Relaxed structures: amorphous La58Hf29Y13 oxide

A learned potential made each cell by melting and quenching, and DFT then relaxed it at 0 K.

A cell of the glass, with its volume free (Hf11La21O61Y5), relaxed in r2SCAN+rVV10:
98
Lattice="11.5738 0 0 0 11.5738 0 0 0 11.5738" pbc="T T T"
O 1.254 1.719 0.086
Hf 3.633 8.785 0.259
La 3.731 1.379 0.396
La 10.479 1.575 0.422
O 2.983 10.735 0.438
O 2.901 4.16 0.548
O 3.764 6.741 0.487
O 8.576 8.984 0.791
O 6.229 5.691 0.969
O 0.874 6.011 0.951
O 5.44 9.091 1.307
O 9.065 5.979 1.421
O 11.445 11.15 1.431
O 5.831 0.328 1.497
O 11.23 8.427 1.499
O 8.727 0.11 1.641
O 2.415 8.654 1.949
Hf 9.919 9.97 1.944
O 10.596 3.047 2.142
La 7.341 7.409 2.103
La 1.279 3.466 2.22
La 4.376 5.286 2.251
O 2.844 1.391 2.562
Hf 1.082 7.268 2.562
La 1.736 10.939 2.835
Hf 5.331 10.367 2.884
Y 7.479 1.35 2.988
La 9.486 4.815 3.32
O 0.1 5.47 3.29
O 5.016 3.43 3.552
O 2.708 6.374 3.606
O 6.222 6.092 3.744
O 6.509 9.158 3.928
O 10.183 9.72 3.878
O 3.69 10.246 3.96
O 5.958 0.357 4.111
O 7.727 3.26 4.166
O 8.91 7.08 4.225
O 0.591 7.907 4.455
O 0.564 0.624 4.6
O 1.921 3.289 4.611
O 8.65 0.6 4.693
La 3.96 1.66 4.798
Hf 6.097 4.424 4.946
La 3.582 8.031 5.292
Hf 10.294 8.095 5.278
La 0.976 5.448 5.362
O 10.726 3.644 5.519
Y 10.454 11.175 5.517
Y 6.969 7.434 5.555
Y 6.82 10.883 5.831
Hf 0.724 2.224 5.881
Y 8.824 2.504 5.962
O 5.03 5.979 5.99
O 7.71 5.228 6.086
O 8.478 9.01 6.159
O 5.225 3.178 6.308
O 5.574 9.007 6.549
O 4.845 0.325 6.62
O 10.816 6.701 6.749
O 2.284 1.231 6.812
O 2.408 6.631 6.784
O 10.97 9.427 6.81
O 10.666 1.337 6.894
O 2.707 9.428 6.982
O 7.656 0.862 7.159
O 1.28 3.69 7.402
La 3.73 4.721 7.486
Hf 3.216 11.17 7.705
O 8.625 3.432 7.983
Hf 7.592 5.185 8.069
O 6.851 7.191 8.196
La 1.139 8.048 8.151
La 10.794 4.545 8.336
La 5.811 1.792 8.439
La 9.163 8.432 8.401
Hf 5.769 9.086 8.573
O 5.983 4.368 8.828
La 9.238 1 8.902
O 4.729 10.766 8.992
O 7.478 9.9 9.074
O 1.679 11.232 9.08
La 1.491 2.012 9.296
O 9.051 6.001 9.261
O 3.54 5.606 9.516
O 3.766 2.006 9.599
O 10.78 2.622 9.79
O 0.592 5.744 9.782
O 10.966 8.484 9.771
O 7.294 1.188 10.202
O 5.065 8.36 10.28
La 5.589 6.096 10.486
O 2.121 8.15 10.534
O 10.037 11.215 10.559
La 0.639 10.187 10.896
Hf 2.235 5.854 11.016
La 10.451 6.77 11.42
La 7.249 10.798 11.414

A cell of the glass, with its volume free (Hf11La23O64Y5), relaxed in r2SCAN+rVV10:
103
Lattice="11.6716 0 0 0 11.6716 0 0 0 11.6716" pbc="T T T"
La 0.843 9.252 0.048
La 8.232 5.075 0.402
La 6.385 8.219 0.755
Y 6.757 1.686 0.874
La 3.988 10.801 0.923
O 3.158 5.292 0.969
O 7.938 9.904 1.046
La 11.063 1.27 1.402
O 0.495 3.913 1.544
O 1.724 10.818 1.462
Hf 2.515 3.342 1.671
O 7.154 3.552 1.909
Y 11.262 5.957 1.912
O 0.916 7.799 1.919
O 6.803 6.342 1.966
O 8.912 1.179 2.135
O 4.534 8.827 2.054
O 4.416 2.501 2.226
O 6.182 0.11 2.463
O 9.389 5.167 2.51
O 9.974 7.917 2.533
O 1.615 1.647 2.699
Y 8.23 10.904 2.904
La 5.585 4.67 3.215
O 11.202 10.824 3.193
La 2.723 6.882 3.393
Hf 1.748 11.23 3.377
O 3.711 11.328 3.411
O 2.674 4.437 3.452
Hf 11.452 8.706 3.547
Y 8.29 6.862 3.569
La 8.809 3.207 3.705
Hf 5.032 1.272 3.831
O 7.585 8.995 3.988
O 1.774 9.238 4.037
La 5.276 9.464 4.218
O 0.342 6.787 4.293
O 4.887 6.917 4.438
O 6.625 2.306 4.502
O 7.326 5.085 4.589
O 10.85 1.83 4.704
La 1.634 2.789 4.788
O 8.817 11.341 5.113
O 3.711 1.986 5.213
O 1.298 0.152 5.31
O 10.007 4.391 5.342
Hf 10.853 11.578 5.306
O 5.547 11.577 5.378
O 9.405 7.008 5.505
O 11.072 9.413 5.487
Hf 11.115 5.947 5.945
O 2.717 6.721 5.933
O 3.788 9.176 6.041
O 0.9 4.4 6.325
Y 1.544 8.694 6.31
La 8.615 9.092 6.295
La 7.259 1.024 6.434
Hf 4.646 7.295 6.451
La 3.404 0.01 6.628
O 6.357 8.353 6.554
La 8.067 5.273 6.858
La 10.79 2.834 7.059
O 10.686 0.273 7.242
O 8.461 2.854 7.217
O 0.401 7.112 7.377
O 5.638 5.734 7.638
La 2.195 5.523 7.845
O 10.37 5.105 7.864
O 8.626 7.493 7.981
O 1.941 10.021 7.992
O 2.215 1.453 8.236
O 3.762 7.612 8.435
O 6.188 1.413 8.508
O 4.461 11.022 8.576
O 7.57 10.297 8.702
La 6.658 7.985 8.998
La 0.467 0.032 9.139
O 10.966 2.254 9.328
O 7.794 4.967 9.392
La 10.378 6.969 9.371
Hf 3.398 9.469 9.363
La 8.434 2.516 9.634
O 3.748 4.493 9.555
Hf 5.788 4.818 9.561
Hf 6.165 11.428 9.666
La 3.692 2.018 9.878
O 11.055 9.153 9.882
O 1.427 5.811 10.076
O 5.333 9.59 10.52
O 2.403 10.768 10.552
O 5.389 6.364 10.723
O 7.751 0.571 10.781
O 6.24 3.292 10.792
La 0.06 3.876 10.824
O 8.157 7.861 10.759
La 9.078 10.166 10.784
Hf 3.236 6.188 10.899
O 2.888 8.157 11.015
O 5.093 0.678 11.242
O 11.047 11.45 11.421
O 2.132 2.591 11.476
O 10.532 5.858 11.542
O 9.543 3.136 11.596

A cell of the glass, with its volume free (Hf11La23O64Y5), relaxed in r2SCAN+rVV10:
103
Lattice="11.7769 0 0 0 11.7769 0 0 0 11.7769" pbc="T T T"
La 4.271 10.419 0.034
O 8.105 8.118 0.416
La 11.551 5.114 0.517
O 2.186 8.945 0.564
La 3.091 6.859 0.705
O 9.253 4.653 0.93
La 7.255 5.585 1.001
La 6.889 1.438 1.077
La 10.477 1.595 1.058
Hf 0.902 10.356 1.138
O 2.652 11.38 1.572
O 4.562 8.51 1.809
O 10.892 9.133 1.754
O 2.258 2.433 2.01
Hf 3.87 1.293 2.071
O 1.206 6.185 2.137
La 6.898 9.501 2.123
O 5.337 11.43 2.12
O 11.482 11.763 2.315
O 11.543 3.395 2.384
O 8.622 1.76 2.574
O 5.369 2.493 2.614
O 4.238 5.57 2.598
O 6.891 7.248 2.88
O 8.652 10.538 3.23
O 7.387 4.713 3.332
O 1.153 9.957 3.355
La 9.548 3.851 3.503
La 1.82 4.317 3.485
Hf 4.906 7.297 3.502
Hf 10.601 10.353 3.536
Y 3.532 10.138 3.62
La 0.624 7.671 3.874
O 3.41 0.619 3.978
La 0.987 1.133 3.995
Y 5.429 4.051 4.155
O 5.53 9.184 4.197
O 3.07 7.951 4.276
O 9.932 5.877 4.637
La 8.127 0.567 4.683
O 10.642 0.112 4.839
Y 7.827 6.532 4.818
O 10.69 8.923 4.904
O 3.511 3.132 4.987
O 5.304 6.206 5.178
O 1.354 5.971 5.324
O 0.381 3.281 5.367
O 9.139 2.526 5.488
Hf 4.655 0.99 5.62
O 6.281 2.488 5.623
O 6.285 11.636 5.798
O 3.864 10.705 5.864
O 7.715 8.297 6.054
O 1.257 0.89 6.229
Y 3.135 6.882 6.279
Y 5.93 9.565 6.35
O 7.535 5.053 6.576
La 11.085 5.241 6.656
Hf 7.839 3.163 6.866
La 10.791 1.336 6.978
La 2.326 3.07 6.972
La 9.601 9.254 6.966
O 8.865 11.68 7.025
O 3.914 1.34 7.367
O 4.868 7.934 7.54
La 2.255 11.052 7.534
O 3.671 5.206 7.584
O 10.626 7.299 7.605
O 2.262 8.424 7.677
O 9.659 3.489 7.901
La 6.056 6.03 8.175
O 11.699 10.186 8.219
O 1 5.357 8.405
O 6.901 9.728 8.553
O 7.163 2.47 8.664
O 1.141 0.81 9.114
La 0.382 7.848 9.136
Hf 3.775 8.479 9.133
La 7.928 11.73 9.23
O 10.094 0.829 9.265
O 2.886 3.121 9.365
Hf 2.713 5.146 9.498
O 3.424 10.345 9.54
O 7.407 6.833 9.764
Hf 11.531 11.394 9.835
La 5.175 2.849 10.005
O 4.752 5.104 10.033
O 2.597 7.151 10.077
O 9.143 9.629 10.145
La 9.052 3.283 10.209
Hf 7.147 8.736 10.332
O 5.119 8.318 10.645
O 11.698 9.672 11.034
O 11.269 3.069 11.136
O 10.84 7.004 11.063
La 1.767 2.206 11.158
O 8.623 1.301 11.361
O 1.994 4.76 11.397
O 6.66 10.539 11.445
O 6.847 3.507 11.511
O 0.454 0.267 11.684
Hf 10.04 8.639 11.717
O 4.31 1.405 11.761

A cell of the glass, with its volume free (Hf11La21O61Y5), relaxed in r2SCAN+rVV10:
98
Lattice="11.3529 0 0 0 11.3529 0 0 0 11.3529" pbc="T T T"
O 0.41 7.898 0.065
Y 9.787 8.77 0.119
O 0.973 3.052 0.189
O 8.231 4.29 0.271
O 3.367 8.768 0.684
O 9.602 1.923 0.753
O 1.138 10.644 0.763
O 6.912 9.193 0.908
O 8.726 7.008 0.961
La 10.343 4.129 1.125
O 6.275 2.305 1.212
O 4.17 0.562 1.315
La 6.155 4.666 1.465
La 8.206 0.228 1.567
La 2.564 4.34 1.744
O 4.327 6.026 1.675
Y 1.537 8.446 1.899
Y 4.937 9.794 1.885
O 9.224 9.526 2.219
Hf 7.693 7.95 2.467
La 1.752 0.34 2.796
O 1.744 6.371 2.76
Hf 5.312 1.625 2.884
O 4.409 3.455 3.02
O 7.22 6.015 3.02
O 6.294 11.174 3.14
O 1.553 2.656 3.334
O 5.883 8.403 3.298
O 10.132 4.396 3.442
O 3.097 9.747 3.369
O 10.741 0.28 3.537
O 0.13 8.631 3.677
O 6.921 2.434 3.938
O 3.783 0.987 4.096
La 3.973 7.044 4.063
Hf 10.017 9.834 4.207
O 8.433 8.414 4.391
La 0.131 6.204 4.487
La 10.907 2.472 4.557
La 7.845 4.804 4.855
Y 6.696 9.673 5.112
La 3.265 3.156 5.161
O 8.424 11.24 5.214
Hf 3.609 10.774 5.43
O 4.064 5.269 5.491
O 4.596 8.988 5.517
O 2.042 7.296 5.65
O 1.61 11.032 5.572
Hf 7.268 1.52 5.671
O 1.013 4.329 5.74
O 9.678 5.674 5.972
O 5.609 0.146 6.052
O 8.88 2.659 6.076
O 10.201 9.456 6.276
O 6.949 6.17 6.445
O 5.889 2.863 6.548
O 3.445 1.328 6.77
O 0.132 1.715 6.765
La 0.981 8.829 7.05
La 8.748 7.469 7.195
La 2.483 5.659 7.257
O 6.901 9.093 7.366
La 9.643 0.236 7.496
Hf 1.653 0.698 7.494
O 3.088 10.153 7.509
Y 4.754 8.511 7.64
La 10.407 4.099 7.689
O 7.313 0.849 7.922
Hf 5.237 1.396 7.865
La 5.894 4.802 8.057
O 11.172 6.954 8.072
O 3.543 3.727 8.277
O 4.434 6.524 8.318
O 0.443 10.764 8.529
O 0.985 4.609 8.843
O 8.321 4.87 8.759
O 9.994 2.046 9.037
O 2.148 7.889 9.134
O 1.893 1.549 9.356
O 5.837 2.653 9.426
O 4.479 0.383 9.495
O 8.591 7.93 9.683
O 4.902 9.01 9.753
La 7.028 9.906 9.776
Hf 2.319 3.475 9.894
Hf 0.689 6.534 9.904
La 8.059 2.432 10.129
La 2.735 10.041 10.127
Hf 8.324 6.012 10.473
O 10.38 5.586 10.575
O 6.29 5.844 10.583
O 9.314 10.737 10.668
La 11.301 0.919 10.767
O 2.246 5.497 10.844
La 4.195 6.904 10.767
O 6.801 0.498 10.995
Hf 5.008 1.572 11.066
O 3.844 3.243 11.282

A cell of the glass, with its volume free (Hf11La23O64Y5), relaxed in r2SCAN+rVV10:
103
Lattice="11.5783 0 0 0 11.5783 0 0 0 11.5783" pbc="T T T"
Hf 3.406 8.319 0.024
La 8.375 6.376 0.17
La 6.837 10.517 0.247
O 5.595 3.206 0.51
O 0.174 5.529 0.542
O 2.948 3.97 0.667
O 8.303 0.712 0.839
La 0.614 3.355 0.796
Hf 3.914 2.14 1.007
O 6.379 5.848 1.13
Hf 0.068 7.463 1.107
O 4.983 9.254 1.114
O 4.985 0.354 1.32
O 3.753 6.712 1.273
O 2.44 9.891 1.254
O 2.08 1.311 1.379
O 7.765 8.589 1.378
O 8.462 3.899 1.581
O 11.146 1.405 1.745
O 10.809 9.325 1.847
O 9.845 6.85 2.005
Hf 4.007 10.58 2.427
La 5.766 7.558 2.558
La 6.3 3.609 2.834
O 1.094 7.172 2.852
Hf 9.168 8.61 2.874
O 4.166 2.588 3.045
La 2.715 5.429 3.042
La 9.32 0.886 3.073
Hf 1.134 1.361 3.237
O 1.129 3.471 3.197
La 9.469 5.072 3.498
La 1.085 9.486 3.523
O 3.586 8.834 3.587
O 2.592 11.51 3.574
O 5.109 5.528 3.77
O 8.118 10.182 3.834
O 7.228 1.584 3.97
O 8.009 7.132 4.002
O 11.42 11.556 4.028
O 10.024 2.833 4.281
O 5.16 10.846 4.288
O 10.452 8.63 4.608
O 7.495 4.41 4.837
O 5.727 7.963 5.107
Hf 6.997 11.433 5.11
La 3.874 1.272 5.3
O 1.561 1.656 5.304
O 10.583 5.468 5.447
Hf 6.338 6.022 5.361
Hf 4.177 9.21 5.48
O 2.036 5.611 5.607
La 0.45 3.695 5.663
O 8.953 0.346 5.784
O 1.793 9.252 5.823
Y 8.514 2.606 5.853
La 8.541 8.579 6.039
La 0.251 7.221 6.085
La 11.269 0.016 6.375
O 6.553 1.346 6.57
O 5.091 5.243 6.669
O 6.911 10.085 6.679
O 3.928 10.791 6.744
O 10.647 2.121 6.974
O 7.42 6.705 7.041
O 3.99 8.087 7.239
O 3.944 2.198 7.43
Y 3.194 5.97 7.48
O 9.827 9.907 7.632
O 8.444 3.897 7.705
Y 2.279 9.485 8.04
La 5.829 3.505 8.092
O 10.159 7.094 8.108
O 1.509 7.376 8.12
O 0.717 4.293 8.203
La 7.938 0.048 8.345
O 1.883 0.11 8.516
Hf 8.493 5.787 8.544
La 5.912 8.174 8.702
La 4.561 0.206 8.826
Y 10.417 3.084 8.868
La 2.262 2.65 8.958
O 3.774 4.549 9.174
O 6.4 1.649 9.484
Hf 9.906 8.906 9.455
O 6.217 10.29 9.524
O 8.056 7.61 9.616
O 9.198 1.53 9.744
La 0.329 6.182 9.743
O 6.898 5.059 9.767
O 9.722 4.891 9.975
O 3.357 9.787 10.026
O 11.486 10.075 9.998
O 4.525 7.247 10.268
O 8.769 10.305 10.309
O 0.294 2.091 10.376
O 3.469 1.429 10.619
O 10.422 7.631 10.962
La 1.805 11.307 10.966
La 7.698 2.824 11.162
La 10.286 0.219 11.281
Y 4.694 5.24 11.287
O 1.536 7.724 11.273

A cell of the glass, with its volume free (Hf11La21O61Y5), relaxed in r2SCAN+rVV10:
98
Lattice="11.3872 0 0 0 11.3872 0 0 0 11.3872" pbc="T T T"
Y 1.015 3.037 0.022
La 8.629 1.594 0.305
O 10.98 8.504 0.395
O 2.733 4.468 0.502
O 8.162 8.667 0.626
La 3.803 0.77 0.672
O 2.597 9.966 0.669
Hf 3.823 6.118 0.8
La 7.578 6.251 0.883
O 7.814 3.839 1.117
La 0.526 6.618 1.139
Hf 9.734 9.793 1.429
O 10.685 2.736 1.487
O 4.371 8.044 1.639
O 2.167 2.169 1.746
O 8.3 11.198 1.902
La 6.451 9.786 1.984
O 5.254 5.032 2.184
O 9.983 5.854 2.186
O 11.177 11.052 2.191
O 5.043 2.202 2.477
Hf 2.951 9.361 2.599
O 4.423 10.803 2.582
Hf 9.559 3.939 2.668
O 2.615 6.11 2.667
O 7.092 7.644 2.798
Hf 6.564 3.503 2.893
La 3.201 3.801 2.926
Y 0.603 1.541 3.018
O 1.141 8.428 3.006
O 8.255 2.371 3.182
O 7.828 5.028 3.465
O 9.751 9.208 3.455
O 2.051 10.913 3.725
La 5.135 6.901 3.804
Hf 0.233 9.963 4.02
O 10.904 3.476 4.101
La 8.706 0.379 4.302
O 6.67 10.722 4.329
La 8.589 6.99 4.425
La 4.591 0.63 4.515
O 3.586 8.581 4.478
O 2.377 2.377 4.578
O 11.135 0.495 4.846
O 5.992 3.243 4.942
La 1.905 6.932 5.081
O 4.025 5.679 5.434
O 10.811 6.929 5.52
O 6.415 7.449 5.674
O 0.837 9.202 5.832
Y 10.814 4.698 5.98
O 8.587 4.942 6.096
Y 0.936 1.727 6.2
O 9.445 10.114 6.218
O 8.2 1.597 6.378
O 1.562 4.785 6.439
La 3.78 3.63 6.538
La 6.88 9.559 6.512
O 4.955 10.929 6.54
Hf 7.298 3.35 6.566
Hf 10.513 8.58 6.836
La 2.944 9.84 6.995
O 2.976 1.417 7.054
O 10.718 2.824 7.221
Y 4.919 6.716 7.295
O 2.688 7.519 7.413
O 8.679 7.763 7.36
O 5.777 2.657 7.694
O 6.517 5.237 7.73
O 0.688 0.369 8.016
La 9.645 0.613 8.074
O 10.542 5.586 8.077
Hf 8.434 5.854 8.087
O 5.268 8.668 8.255
O 3.896 4.991 8.453
O 7.75 10.648 8.543
O 8.501 3.81 8.628
O 10.921 9.031 8.697
La 5.701 0.456 8.905
La 1.772 5.745 8.863
Hf 2.312 1.352 8.995
O 1.356 3.182 9.069
Hf 10.523 3.736 9.064
O 3.094 10.661 9.187
La 5.782 3.906 9.735
La 8.726 8.869 9.789
O 4.042 1.968 9.904
O 8.214 6.533 9.954
O 10.248 2.055 10.053
O 6.864 1.873 10.3
La 4.24 8.828 10.409
La 0.75 10.204 10.522
O 11.385 4.888 10.632
O 1.578 0.968 10.84
O 2.52 7.09 10.914
O 9.81 10.774 10.931
O 5.419 6.153 10.998
O 5.486 10.565 11.16
